Relaxed structures: P21/c La2Si2O7(011) on F-43m GaP(110)

1 cell of La2Si2O7(011) on 4 of GaP(110), with [100] along [001]; the film is strained by +0.2% and −2.6% in the plane and +1.2% along its normal. The learned potential PET-MAD placed the film on the substrate, for up to three pairs of terminations. DFT then relaxed up to 6 Å on each side of the interface, with the rest of the substrate held and the rest of the film rigid, and the same atoms of each slab alone.

The strained slab of P21/c La2Si2O7(011) alone (24 La, 84 O and 24 Si atoms), relaxed in r2SCAN+rVV10:
132
Lattice="0 5.4344 0 -15.3709 0 0 0 0 34.56" pbc="T T F"
La -13.231 2.564 6.581
La -7.461 2.404 6.74
O -14.884 4.128 6.731
O -7.041 0.086 6.958
O -15.159 1.346 7.006
O -12.035 0.786 7.192
O -5.51 2.822 7.42
La -1.679 2.786 7.818
Si -15.1 5.349 7.793
O -8.806 3.865 8
O -8.983 1.183 8.094
O -12.01 3.707 8.112
Si -8.052 5.286 8.2
O -3.512 1.432 8.495
O -1.102 5.013 8.545
Si -12.282 5.278 8.499
Si -4.538 2.672 8.696
O -3.543 3.941 8.847
O -13.876 5.418 8.868
La -10.26 2.574 9.505
O -7.434 5.31 9.738
O -11.432 0.318 9.775
O -1.272 2.191 9.904
O -5.449 2.533 10.047
La -2.585 0.007 10.422
O -14.368 2.8 10.975
O -9.355 4.055 11.142
Si -8.287 5.278 11.131
Si -0.583 2.597 11.299
O -11.741 2.982 11.333
O -9.155 1.21 11.387
Si -4.944 2.603 11.581
O -3.904 1.379 11.945
Si -13.163 2.785 12.038
O -1.198 3.948 11.958
O -4.14 3.96 12.006
La -11.301 5.389 12.13
O -0.919 1.365 12.303
O -7.452 4.962 12.473
O -6.177 2.308 12.563
O -13.14 1.441 12.926
O -13.248 4.013 13.114
La -8.391 2.715 13.29
La -5.493 0.036 13.479
La -2.618 2.665 13.722
La -15.088 5.415 13.911
O -10.229 4.112 14.087
O -10.337 1.25 14.267
O -1.933 0.378 14.634
O -0.656 3.16 14.725
O -7.193 1.329 14.897
La -12.176 2.735 15.073
O -6.937 4.176 15.208
O -3.97 4.168 15.197
Si -10.306 5.338 15.184
O -4.192 1.317 15.28
Si -3.162 0.086 15.626
O -14.296 1.46 15.744
Si -7.498 0.097 15.91
Si -15.158 2.81 16.029
O -11.675 5.06 15.97
O -14.131 4.059 16.137
O -9.08 5.358 16.236
La -5.61 2.703 16.716
O -2.71 0.087 17.182
O -6.707 0.479 17.257
O -12.053 2.238 17.308
O -0.677 2.637 17.381
La -13.152 0.022 17.845
O -9.683 2.807 18.329
O -4.629 4.098 18.426
Si -3.6 5.346 18.533
O -7.087 3.099 18.586
Si -11.264 2.626 18.655
O -4.46 1.261 18.821
Si -0.226 2.638 18.938
O -14.565 1.408 19.285
Si -8.454 2.818 19.378
O -14.791 3.989 19.37
O -11.829 3.98 19.353
La -6.581 5.418 19.494
O -11.569 1.393 19.667
O -2.732 4.991 19.837
O -1.457 2.337 19.928
O -8.419 1.47 20.291
O -8.528 4.042 20.479
La -3.67 2.743 20.654
La -0.772 0.065 20.843
La -13.268 2.693 21.086
La -10.368 0.009 21.275
O -5.508 4.141 21.451
O -5.617 1.279 21.631
O -12.583 0.407 21.999
O -11.307 3.189 22.09
O -2.472 1.358 22.261
La -7.456 2.764 22.438
Si -5.585 5.367 22.548
O -14.843 1.346 22.644
O -14.621 4.197 22.561
O -2.217 4.205 22.573
Si -13.811 0.115 22.987
O -9.601 1.511 23.161
Si -2.793 0.12 23.262
O -6.999 5.17 23.255
Si -10.466 2.876 23.428
O -9.408 4.106 23.42
O -4.375 5.368 23.594
La -0.791 2.714 24.165
O -13.31 0.174 24.513
O -2.082 0.49 24.654
O -7.344 2.398 24.768
O -11.31 2.829 24.822
La -8.498 0.15 25.084
O -4.892 2.772 25.628
O -15.207 4.214 25.746
Si -14.212 0.055 25.868
Si -6.478 2.865 26.033
O -2.297 3.131 25.999
O -15.241 1.293 26.06
Si -10.701 2.869 26.366
O -9.762 1.542 26.481
O -6.764 4.422 26.455
O -9.982 4.306 26.566
Si -3.684 2.791 26.726
La -1.704 5.353 26.757
O -13.21 5.36 27.117
O -6.699 1.887 27.313
O -3.651 1.34 27.47
O -11.713 2.615 27.599
O -3.911 3.999 27.799
La -11.292 0.335 27.876
La -5.55 0.123 28.006
